Relaxed structures from a DFT study of these cases:
- bis(acetylacetonato)dioxomolybdenum adsorbed on a full inhibitor layer of acetylacetone (enol) (bound by Hacac + NH2* → C5H7O2* + NH3; 3.4 per nm²) on amorphous Si3N4 with 4.3 NH2 and 4.3 NH per nm²
- the reaction N-H* + MoO2(acac)2 → N-MoO2(acac)* + Hacac (MoO2(acac)2 = bis(acetylacetonato)dioxomolybdenum) at a full inhibitor layer of acetylacetone (enol) (bound by Hacac + NH2* → C5H7O2* + NH3; 3.4 per nm²) on amorphous Si3N4 with 4.3 NH2 and 4.3 NH per nm²
- bis(acetylacetonato)dioxomolybdenum adsorbed on a full inhibitor layer of acetylacetone (enol) (bound by Hacac + NH2* → C5H7O2* + NH3; 3.4 per nm²), less one molecule per cell, on amorphous Si3N4 with 4.3 NH2 and 4.3 NH per nm²
- the reaction N-H* + MoO2(acac)2 → N-MoO2(acac)* + Hacac (MoO2(acac)2 = bis(acetylacetonato)dioxomolybdenum) at a full inhibitor layer of acetylacetone (enol) (bound by Hacac + NH2* → C5H7O2* + NH3; 3.4 per nm²), less one molecule per cell, on amorphous Si3N4 with 4.3 NH2 and 4.3 NH per nm²

They can include metastable forms and reference structures, such as a clean host or a free molecule. Learned potentials proposed many of the starting structures, and made any amorphous part.

A slab (C25H57MoN43O12Si31), relaxed in r2SCAN+rVV10 with the first 39 atoms held:
169
Lattice="10.7284 0 0 0.5929 10.8538 0 0 0 30" pbc="T T F"
H 2.188 4.547 6
H 5.754 2.33 6.18
H 10.494 4.261 6.169
H 3.997 7.335 6.398
H 6.981 8.052 6.418
H 3.483 2.948 6.589
H 6.258 10.457 6.727
H 5.228 4.859 6.786
Si 1.007 4.577 6.898
H 1.956 8.568 7.009
H 10.335 1.802 7.178
N 3.734 6.919 7.282
Si 5.192 1.868 7.478
N 3.711 2.662 7.536
N 8.811 6.255 7.483
H 2.967 10.382 7.474
N 5.474 0.144 7.553
H 8.732 0.884 7.606
H 11.187 8.916 7.608
N 0.959 6.191 7.706
Si 7.428 7.49 7.714
N 8.138 0.096 7.828
Si 4.791 5.75 7.882
Si 2.231 7.385 7.867
N 10.335 8.554 8.019
N 1.193 3.546 8.275
Si 10.277 6.88 8.401
N 3.258 10.443 8.433
Si 10.619 2.415 8.501
N 6.178 6.616 8.522
Si 6.697 0.455 8.707
N 6.376 2.136 8.839
Si 2.889 3.427 8.774
Si 9.291 9.658 8.783
Si 8.696 4.95 8.914
N 7.897 8.588 8.904
N 9.094 3.269 8.985
N 3.942 4.813 9.137
N 2.371 7.853 9.543
N 0.549 1.137 9.546
Si 2.268 0.796 9.614
Si 3.491 9.26 9.631
Si 7.498 3.025 9.846
N 9.783 5.975 9.79
N 7.274 4.739 9.893
N 3.067 2.271 10.011
N 4.985 8.623 10.004
Si 6.641 8.923 10.037
Si 6.426 6.197 10.217
N 7.104 10.534 10.335
N 9.648 10.544 10.296
Si 3.937 5.087 10.83
N 3.434 10.561 10.804
Si 10.531 0.269 10.875
Si 1.972 7.073 11.104
N 7.036 7.591 11.101
N 2.316 5.343 11.312
N 5.017 6.283 11.251
Si 10.02 5.768 11.449
N 7.791 2.457 11.464
Si 8.433 10.362 11.498
Si 3.662 2.447 11.632
N 4.643 3.787 11.611
Si 4.722 7.947 11.627
N 0.978 9.691 11.595
N 0.388 7.058 11.739
N 10.506 4.127 11.8
N 3.048 7.994 12.139
N 4.738 1.267 12.244
N 10.489 1.367 12.235
Si 9.424 2.775 12.288
Si 1.421 4.24 12.331
N 8.986 8.877 12.307
Si 4.383 10.706 12.26
Si 10.653 8.581 12.405
H 5.13 3.979 12.486
N 8.704 6.033 12.531
Si 7.957 7.542 12.512
Si 6.458 1.757 12.569
N 2.21 2.714 12.604
N 5.264 9.281 12.595
Si 2.146 9.362 12.834
N 7.388 0.371 12.896
Si 1.26 1.373 13.182
N 2.935 10.839 13.303
H 8.915 5.638 13.444
H 5.801 9.289 13.456
H 7.773 10.643 13.703
N 6.221 2.866 13.843
N 9.082 3.141 13.939
O 1.207 4.921 13.857
H 3.742 6.015 13.865
N 0.874 8.79 13.858
O 7.182 7.838 13.951
H 6.328 5.342 14.083
H 7.087 3.277 14.183
H 9.724 3.808 14.357
H 3.75 4.332 14.4
H 9.016 2.329 14.54
H 0.997 8.058 14.545
H 5.631 2.568 14.612
O 0.676 1.583 14.729
C 3.434 5.342 14.673
H 9.575 0.141 14.799
C 1.959 5.416 14.824
C 6.66 5.767 15.032
C 6.592 7.242 14.986
H 7.699 5.461 15.182
O 6.309 10.199 15.157
H 3.332 1.523 15.329
O 9.829 5.813 15.309
H 3.928 5.644 15.593
H 9.165 9.867 15.745
H 6.056 5.366 15.84
C 9.73 10.801 15.772
C 1.29 1.292 15.885
H 2.558 2.985 15.941
C 1.38 5.996 15.919
H 8.413 0.737 16.011
C 5.977 7.98 15.952
C 5.872 9.422 16.013
C 2.628 1.902 16.076
C 10.691 6.192 16.112
H 2.052 6.361 16.686
C 0.698 0.543 16.849
H 9.164 4.12 16.807
H 5.535 7.415 16.763
O 5.173 3.01 16.936
C 10.729 10.732 16.892
H 4.057 9.974 16.959
H 3.024 1.702 17.066
H 10.419 8.007 17.216
C 5.126 9.976 17.202
H 4.838 0.153 17.384
C 10.273 6.931 17.355
H 10.098 2.827 17.604
H 9.215 6.761 17.552
H 1.274 0.406 17.757
C 9.382 3.631 17.76
O 10.424 10.126 17.927
O 4.823 5.469 18.031
H 5.258 9.362 18.093
H 10.877 6.653 18.22
C 8.112 3.132 18.349
Mo 5.223 3.859 18.408
H 9.815 4.398 18.406
O 7.185 4.047 18.463
H 8.811 1.16 18.643
C 7.965 1.825 18.739
O 3.411 3.246 19.041
H 7.798 10.082 19.03
C 6.787 1.293 19.318
H 0.967 2.702 19.277
O 5.71 1.934 19.43
C 7.435 10.739 19.826
H 1.729 1.301 20.006
C 1.54 2.37 20.142
C 2.85 3.085 20.191
H 6.457 10.419 20.176
O 5.386 4.399 20.523
H 8.166 10.663 20.634
H 0.963 2.508 21.054
C 3.386 3.511 21.392
C 4.625 4.174 21.5
H 2.81 3.341 22.291
C 5.098 4.662 22.837
H 5.318 5.728 22.766
H 6.035 4.159 23.084
H 4.372 4.486 23.628

A slab (C15H43N43O6Si31), relaxed in r2SCAN+rVV10 with the first 39 atoms held:
138
Lattice="10.7284 0 0 0.5929 10.8538 0 0 0 27.5" pbc="T T F"
H 2.188 4.547 6
H 5.754 2.33 6.18
H 10.494 4.261 6.169
H 3.997 7.335 6.398
H 6.981 8.052 6.417
H 3.483 2.948 6.589
H 6.258 10.457 6.727
H 5.228 4.859 6.786
Si 1.007 4.577 6.898
H 1.956 8.568 7.009
H 10.335 1.802 7.178
N 3.734 6.919 7.282
Si 5.192 1.868 7.478
N 3.711 2.662 7.536
N 8.811 6.255 7.483
H 2.967 10.382 7.474
N 5.474 0.144 7.553
H 8.732 0.884 7.605
H 11.187 8.916 7.608
N 0.959 6.191 7.706
Si 7.428 7.49 7.714
N 8.138 0.096 7.828
Si 4.791 5.75 7.882
Si 2.231 7.385 7.867
N 10.335 8.554 8.019
N 1.193 3.546 8.275
Si 10.277 6.88 8.401
N 3.258 10.443 8.433
Si 10.619 2.415 8.501
N 6.178 6.616 8.522
Si 6.697 0.455 8.707
N 6.376 2.136 8.839
Si 2.889 3.427 8.774
Si 9.291 9.658 8.783
Si 8.696 4.95 8.914
N 7.897 8.588 8.904
N 9.094 3.269 8.985
N 3.942 4.813 9.137
N 2.371 7.853 9.543
Si 2.257 0.797 9.61
N 0.536 1.132 9.556
Si 3.485 9.263 9.632
Si 7.501 3.026 9.841
N 9.794 5.966 9.79
N 7.275 4.738 9.894
N 3.065 2.266 10.002
N 4.986 8.641 10.011
Si 6.645 8.918 10.039
Si 6.426 6.198 10.215
N 7.106 10.53 10.346
N 9.652 10.509 10.321
Si 3.932 5.097 10.825
N 3.422 10.567 10.799
Si 10.534 0.257 10.901
Si 1.961 7.077 11.109
N 7.053 7.584 11.087
N 5.013 6.294 11.238
N 2.312 5.347 11.315
N 7.802 2.45 11.454
Si 10.022 5.76 11.456
Si 8.427 10.34 11.516
Si 3.666 2.449 11.617
N 4.651 3.787 11.58
Si 4.7 7.954 11.621
N 0.972 9.684 11.639
N 11.102 7.062 11.743
N 10.517 4.123 11.811
N 3.036 7.993 12.14
N 4.747 1.268 12.235
Si 4.39 10.698 12.241
N 10.507 1.363 12.262
Si 9.444 2.771 12.296
H 5.154 3.993 12.44
Si 1.431 4.24 12.35
Si 10.645 8.571 12.442
N 8.957 8.863 12.388
Si 6.464 1.775 12.544
N 8.718 6.034 12.54
Si 7.914 7.516 12.531
N 2.228 2.711 12.593
N 5.29 9.277 12.598
N 7.4 0.393 12.905
Si 2.153 9.349 12.876
Si 1.288 1.374 13.206
H 8.567 5.333 13.257
N 2.959 10.83 13.303
H 5.219 9.031 13.592
H 7.82 10.664 13.713
N 6.214 2.907 13.803
H 3.71 6.074 13.753
N 9.053 3.183 13.913
O 1.243 4.882 13.895
O 6.955 7.565 13.913
N 0.872 8.78 13.892
H 3.846 4.343 14.093
H 7.027 3.39 14.168
H 9.737 3.731 14.437
H 8.772 2.406 14.497
H 5.519 2.703 14.505
C 3.535 5.304 14.508
H 0.996 8.095 14.627
O 0.807 1.621 14.778
H 9.477 0.102 14.91
C 2.092 5.237 14.858
O 4.316 8.262 14.99
H 9.304 8.443 14.981
H 3.473 1.644 15.117
H 9.132 6.703 15.229
C 7.296 7.778 15.191
H 4.146 5.531 15.379
C 8.74 7.679 15.524
C 1.524 1.219 15.858
C 9.322 0.202 15.987
C 2.865 1.853 16.003
O 10.117 4.814 16.027
H 2.745 2.938 16.077
C 1.652 5.523 16.113
C 4.938 8.208 16.053
H 9.237 1.268 16.21
C 6.374 8.052 16.16
H 9.007 10.533 16.284
C 0.306 5.369 16.631
H 8.925 7.832 16.585
C 1.045 0.32 16.741
C 11.087 10.47 16.733
H 2.401 5.886 16.806
H 3.383 1.486 16.887
H 6.784 8.139 17.158
H 3.127 8.461 17.177
C 4.189 8.306 17.361
O 10.96 9.438 17.386
H 1.708 0.025 17.545
H 4.338 7.395 17.949
C 10.807 5.938 18.01
H 10.963 7.022 17.992
H 4.584 9.127 17.964
H 9.795 5.715 18.342
H 0.799 5.524 18.719

A slab (C25H57MoN43O12Si31), relaxed in r2SCAN+rVV10 with the first 39 atoms held:
169
Lattice="10.7284 0 0 0.5929 10.8538 0 0 0 30" pbc="T T F"
H 2.188 4.547 6
H 5.754 2.33 6.18
H 10.494 4.261 6.169
H 3.997 7.335 6.398
H 6.981 8.052 6.417
H 3.483 2.948 6.589
H 6.258 10.457 6.727
H 5.228 4.859 6.786
Si 1.007 4.577 6.898
H 1.956 8.568 7.009
H 10.335 1.802 7.178
N 3.734 6.919 7.282
Si 5.192 1.868 7.478
N 3.711 2.662 7.536
N 8.811 6.255 7.483
H 2.967 10.382 7.474
N 5.474 0.144 7.553
H 8.732 0.884 7.606
H 11.187 8.916 7.608
N 0.959 6.191 7.706
Si 7.428 7.49 7.714
N 8.138 0.096 7.828
Si 4.791 5.75 7.882
Si 2.231 7.385 7.867
N 10.335 8.554 8.019
N 1.193 3.546 8.275
Si 10.277 6.88 8.401
N 3.258 10.443 8.433
Si 10.619 2.415 8.501
N 6.178 6.616 8.522
Si 6.697 0.455 8.707
N 6.376 2.136 8.839
Si 2.889 3.427 8.774
Si 9.291 9.658 8.783
Si 8.696 4.95 8.914
N 7.897 8.588 8.904
N 9.094 3.269 8.985
N 3.942 4.813 9.137
N 2.371 7.853 9.543
Si 2.255 0.799 9.615
N 0.533 1.14 9.573
Si 3.48 9.267 9.638
Si 7.496 3.029 9.847
N 9.795 5.96 9.788
N 7.273 4.74 9.892
N 3.074 2.27 10
N 4.98 8.641 10.004
Si 6.637 8.921 10.031
Si 6.426 6.2 10.209
N 7.111 10.529 10.336
N 9.657 10.5 10.329
Si 3.938 5.096 10.822
N 3.408 10.571 10.809
Si 10.53 0.264 10.926
Si 1.964 7.077 11.1
N 7.052 7.586 11.075
N 5.015 6.296 11.236
N 2.315 5.345 11.301
N 7.784 2.481 11.482
Si 10.022 5.759 11.453
Si 8.425 10.317 11.512
Si 3.667 2.451 11.618
N 4.663 3.792 11.607
Si 4.701 7.959 11.618
N 11.103 7.057 11.726
N 0.956 9.695 11.686
N 10.516 4.128 11.828
N 3.038 7.997 12.122
N 4.75 1.269 12.203
N 10.495 1.375 12.291
Si 9.435 2.783 12.314
Si 1.438 4.24 12.336
Si 4.374 10.713 12.255
N 8.952 8.842 12.409
H 5.061 4.049 12.503
N 8.718 6.031 12.538
Si 7.9 7.501 12.521
Si 10.646 8.549 12.457
Si 6.461 1.756 12.557
N 2.215 2.71 12.57
N 5.299 9.3 12.561
N 7.393 0.373 12.883
Si 2.156 9.331 12.898
Si 1.296 1.392 13.244
H 8.545 5.309 13.229
N 2.936 10.833 13.329
H 3.815 5.982 13.524
H 5.357 9.11 13.556
H 7.771 10.654 13.689
O 6.858 7.512 13.849
N 9.03 3.249 13.931
O 1.302 4.917 13.879
N 0.902 8.685 13.896
N 6.233 2.693 14.014
H 6.983 3.361 14.204
H 3.863 4.316 14.154
H 9.744 0.061 14.314
H 9.758 3.774 14.416
C 3.614 5.353 14.391
H 8.752 2.486 14.537
H 1.061 7.946 14.569
O 0.742 1.781 14.764
C 2.177 5.397 14.75
O 4.147 8.243 14.844
O 3.646 2.05 15.017
H 9.244 7.626 14.985
H 9.214 9.804 15.118
O 5.548 0.192 15.164
H 4.246 5.683 15.209
C 7.101 7.605 15.16
C 9.907 10.627 15.267
Mo 5.249 1.84 15.5
H 8.561 6.116 15.544
H 8.758 0.641 15.627
C 8.454 7.203 15.611
C 4.768 8.351 15.901
C 1.013 1.487 16.039
O 10.298 4.974 16.031
C 1.759 5.866 15.962
C 6.16 7.989 16.07
H 2.285 3.208 16.313
C 10.928 10.245 16.298
C 0.649 0.33 16.647
O 5.384 3.693 16.584
C 0.464 5.644 16.552
H 2.514 6.332 16.583
H 8.65 7.503 16.638
O 7.229 1.857 16.885
C 1.569 2.601 16.856
H 2.99 8.761 17.025
O 10.755 9.241 16.999
H 7.136 10.268 16.99
H 0.724 3.241 17.122
H 6.531 8.041 17.085
C 4.066 8.907 17.116
H 4.259 9.986 17.136
O 4.622 1.23 17.449
H 7.867 3.284 17.404
H 4.746 6.075 17.601
H 1.033 0.182 17.651
H 8.708 9.855 17.725
C 7.645 1.062 17.783
H 2.015 2.219 17.772
C 5.222 4.024 17.801
H 6.458 5.745 17.754
C 7.817 10.488 17.805
C 11.007 6.207 17.944
H 0.4 7.292 17.925
O 8.383 3.77 18.111
C 5.476 5.458 18.13
H 4.443 8.486 18.052
H 10.019 5.944 18.316
C 4.505 1.808 18.573
H 1.046 5.801 18.612
C 8.534 1.522 18.791
C 4.817 3.144 18.811
H 7.346 10.261 18.766
C 8.856 2.85 18.922
H 5.409 5.654 19.199
H 2.978 0.583 19.399
H 8.941 0.807 19.491
H 10.675 3.734 19.524
C 3.971 0.944 19.679
H 4.602 0.06 19.786
H 4.698 3.533 19.812
C 9.751 3.375 19.983
H 9.286 4.232 20.474
H 3.913 1.474 20.628
H 9.989 2.609 20.717

A slab (C20H49MoN43O10Si31), relaxed in r2SCAN+rVV10 with the first 39 atoms held:
154
Lattice="10.7284 0 0 0.5929 10.8538 0 0 0 30" pbc="T T F"
H 2.188 4.547 6
H 5.754 2.33 6.18
H 10.494 4.261 6.169
H 3.997 7.335 6.398
H 6.981 8.052 6.417
H 3.483 2.948 6.589
H 6.258 10.457 6.727
H 5.228 4.859 6.786
Si 1.007 4.577 6.898
H 1.956 8.568 7.009
H 10.335 1.802 7.178
N 3.734 6.919 7.282
Si 5.192 1.868 7.478
N 3.711 2.662 7.536
N 8.811 6.255 7.483
H 2.967 10.382 7.474
N 5.474 0.144 7.553
H 8.732 0.884 7.606
H 11.187 8.916 7.608
N 0.959 6.191 7.706
Si 7.428 7.49 7.714
N 8.138 0.096 7.828
Si 4.791 5.75 7.882
Si 2.231 7.385 7.867
N 10.335 8.554 8.019
N 1.193 3.546 8.275
Si 10.277 6.88 8.401
N 3.258 10.443 8.433
Si 10.619 2.415 8.501
N 6.178 6.616 8.522
Si 6.697 0.455 8.707
N 6.376 2.136 8.839
Si 2.889 3.427 8.774
Si 9.291 9.658 8.783
Si 8.696 4.95 8.914
N 7.897 8.588 8.904
N 9.094 3.269 8.985
N 3.942 4.813 9.137
N 2.371 7.853 9.543
N 0.534 1.128 9.548
Si 2.256 0.798 9.615
Si 3.483 9.267 9.638
Si 7.496 3.029 9.844
N 9.796 5.963 9.787
N 7.273 4.74 9.891
N 3.051 2.28 10.017
N 4.982 8.639 10.01
Si 6.639 8.919 10.034
Si 6.428 6.202 10.212
N 7.105 10.53 10.335
N 9.648 10.503 10.319
Si 3.936 5.095 10.821
N 3.421 10.573 10.807
Si 10.522 0.267 10.896
Si 1.97 7.077 11.105
N 7.05 7.588 11.085
N 5.015 6.293 11.236
N 2.321 5.346 11.31
N 7.783 2.477 11.475
Si 10.036 5.77 11.451
Si 8.421 10.327 11.508
Si 3.647 2.449 11.638
N 4.649 3.787 11.611
Si 4.703 7.958 11.624
N 11.11 7.072 11.727
N 0.961 9.706 11.663
N 10.544 4.144 11.825
N 3.038 7.999 12.134
N 4.747 1.274 12.205
N 10.476 1.39 12.23
Si 9.441 2.803 12.295
Si 4.382 10.712 12.263
Si 1.452 4.249 12.367
Si 10.645 8.57 12.441
N 8.955 8.857 12.393
Si 6.453 1.761 12.546
H 5.04 4.057 12.505
N 8.727 6.037 12.528
Si 7.912 7.508 12.528
N 2.208 2.697 12.636
N 5.296 9.292 12.582
N 7.371 0.372 12.886
Si 2.152 9.344 12.886
Si 1.238 1.353 13.217
H 8.594 5.324 13.24
N 2.939 10.837 13.318
H 3.922 5.871 13.482
H 5.309 9.077 13.577
H 7.735 10.623 13.666
N 9.083 3.348 13.89
O 1.368 4.933 13.908
O 6.927 7.532 13.893
N 0.88 8.738 13.894
N 6.303 2.765 13.967
H 6.943 3.56 14
H 3.955 4.225 14.169
H 9.842 3.837 14.362
C 3.724 5.274 14.371
H 8.677 2.711 14.558
H 1.042 7.991 14.559
O 0.499 1.447 14.709
H 9.981 10.5 14.676
C 2.298 5.359 14.764
H 9.354 8.03 14.938
O 4.27 8.235 14.941
O 5.004 0.667 15.071
H 4.37 5.62 15.172
C 7.246 7.775 15.176
H 8.686 1.028 15.475
H 8.859 6.422 15.45
H 2.973 1.56 15.59
C 8.647 7.487 15.571
C 9.481 10.816 15.59
Mo 5.792 2.037 15.72
H 8.551 10.267 15.736
C 4.93 8.517 15.942
C 0.945 1.249 15.961
C 1.958 5.839 15.992
H 2.099 3.012 16.085
C 6.346 8.235 16.09
O 10.465 5.078 16.161
C 2.206 1.939 16.269
O 4.656 3.073 16.425
O 7.412 3.101 16.496
C 0.662 5.763 16.609
H 2.764 6.265 16.573
H 8.838 7.778 16.602
C 10.377 10.6 16.771
C 0.293 0.49 16.878
H 3.218 9.373 16.895
H 6.767 8.441 17.068
C 4.266 9.184 17.12
O 6.338 0.797 17.291
H 2.531 1.786 17.295
H 4.777 10.126 17.335
H 9.005 4.879 17.473
H 11.137 7.635 17.622
C 7.652 3.291 17.745
O 10.052 9.815 17.669
H 0.779 0.399 17.842
H 7.361 5.363 17.857
C 0.502 6.573 17.875
H 4.351 8.557 18.013
C 8.143 4.639 18.107
C 6.909 1.062 18.412
H 10.343 6.277 18.428
H 1.384 6.477 18.512
C 7.476 2.296 18.708
H 8.219 10.045 19.007
H 8.391 4.718 19.163
H 6.527 10.334 19.444
C 7.515 10.793 19.389
H 7.824 2.482 19.713
H 7.248 0.26 20.376
